Relaxed surfaces of GeGa2Pt2 (P-3m1)

Miller indices refer to the conventional cell with roughly a = 4.2 Å, c = 5.4 Å. A slab's termination, or an adsorbate's site, needn't be the most stable one. Unless it was free, the lattice is the bulk crystal's, which may come from another functional.

A (01-11) slab (10 Ga, 5 Ge and 10 Pt atoms), relaxed in r2SCAN:
25
Lattice="4.2181 0 0 -2.1091 6.5522 0 0 0 28.2232" pbc="T T F"
Ga 2.109 4.462 7.415
Pt 0 5.794 7.874
Ge 0 0.643 7.951
Pt 2.109 2.06 8.133
Ga 0 3.386 8.747
Ga 0 5.658 10.408
Ge 2.109 1.992 10.662
Pt 0 0.466 10.819
Pt 0 3.292 11.434
Ga 2.109 4.772 11.936
Ga 0 1.17 13.267
Pt 2.109 2.654 13.798
Ge 0 4.073 14.112
Pt 2.109 5.493 14.425
Ga 2.109 0.424 14.956
Ga 2.109 3.374 16.288
Pt 0 4.854 16.789
Pt 2.109 1.129 17.404
Ge 2.109 6.155 17.561
Ga 0 2.489 17.815
Ga 0 4.76 19.477
Pt 2.109 6.087 20.09
Ge 2.109 0.951 20.272
Pt 0 2.353 20.349
Ga 2.109 3.685 20.808

A (10-10) slab (16 Ga, 8 Ge and 16 Pt atoms), relaxed in r2SCAN:
40
Lattice="5.4394 0 0 0 8.4363 0 0 0 28.832" pbc="T T F"
Ge 0.686 0 7.01
Pt 1.035 1.978 8.433
Ga 3.641 2.062 8.435
Ga 3.641 6.374 8.435
Pt 1.035 6.458 8.433
Ga 2.048 4.218 8.764
Pt 4.578 4.218 9.465
Ga 2.094 0 9.608
Pt 4.604 0 9.574
Ge 0.178 2.202 10.774
Ge 0.178 6.235 10.774
Ga 3.431 4.218 11.739
Pt 1.014 0 11.979
Ga 3.556 0 11.95
Pt 0.958 4.218 12.19
Ga 2.004 2.1 13.23
Pt 4.498 2.133 13.159
Ga 2.004 6.336 13.23
Pt 4.498 6.303 13.159
Ge 0.1 0 14.361
Ge 5.339 4.218 14.471
Ga 3.436 2.118 15.602
Ga 3.436 6.318 15.602
Pt 0.942 2.085 15.673
Pt 0.942 6.351 15.673
Pt 4.481 0 16.642
Ga 1.884 4.218 16.882
Pt 4.426 4.218 16.853
Ga 2.009 0 17.093
Ge 5.262 2.016 18.058
Ge 5.262 6.42 18.058
Ga 3.345 4.218 19.224
Pt 0.836 4.218 19.258
Pt 0.862 0 19.367
Ga 3.391 0 20.068
Ga 1.799 2.156 20.397
Pt 4.404 2.24 20.399
Pt 4.404 6.196 20.399
Ga 1.799 6.28 20.397
Ge 4.753 4.218 21.822

A (01-12) slab (24 Ga, 12 Ge and 24 Pt atoms), relaxed in r2SCAN:
60
Lattice="8.4363 0 0 0 9.1085 0 0 0 27.309" pbc="T T F"
Ga 0 6.045 7.187
Pt 1.978 7.616 7.334
Pt 6.458 7.616 7.334
Ge 0 0.005 7.357
Ga 4.218 6.458 7.374
Ge 2.126 3.017 9.168
Ge 6.31 3.017 9.168
Ga 2.08 6 9.159
Ga 6.356 6 9.159
Ga 2.202 0.053 9.26
Ga 6.234 0.053 9.26
Pt 0 1.615 9.265
Pt 0 4.509 9.256
Pt 4.218 4.557 9.252
Pt 4.218 1.662 9.461
Ga 0 9.02 11.118
Ga 4.218 9.024 11.244
Ge 4.218 6.003 11.35
Pt 2.113 7.524 11.288
Pt 6.323 7.524 11.288
Ge 0 6.017 11.393
Ga 0 2.891 11.559
Pt 2.114 4.432 11.59
Pt 6.323 4.432 11.59
Ga 4.218 2.937 11.691
Pt 0 1.161 13.357
Pt 4.218 1.176 13.492
Ga 2.083 2.75 13.496
Ga 6.353 2.75 13.496
Ge 2.082 8.79 13.655
Ge 6.354 8.79 13.655
Ga 2.083 5.722 13.813
Ga 6.353 5.722 13.813
Pt 4.218 7.296 13.817
Pt 0 7.311 13.952
Ga 4.218 5.535 15.618
Pt 2.114 4.04 15.719
Pt 6.323 4.04 15.719
Ga 0 5.581 15.75
Ge 0 2.455 15.916
Pt 2.113 0.948 16.021
Pt 6.323 0.948 16.021
Ge 4.218 2.469 15.959
Ga 4.218 8.557 16.065
Ga 0 8.561 16.191
Pt 4.218 6.81 17.848
Pt 0 6.857 18.044
Ga 2.202 8.419 18.049
Ga 6.234 8.419 18.049
Pt 4.218 3.915 18.057
Pt 0 3.963 18.053
Ge 2.126 5.455 18.141
Ge 6.31 5.455 18.141
Ga 2.08 2.472 18.15
Ga 6.356 2.472 18.15
Ga 4.218 2.014 19.935
Pt 1.978 0.856 19.975
Pt 6.458 0.856 19.975
Ge 0 8.467 19.952
Ga 0 2.427 20.122
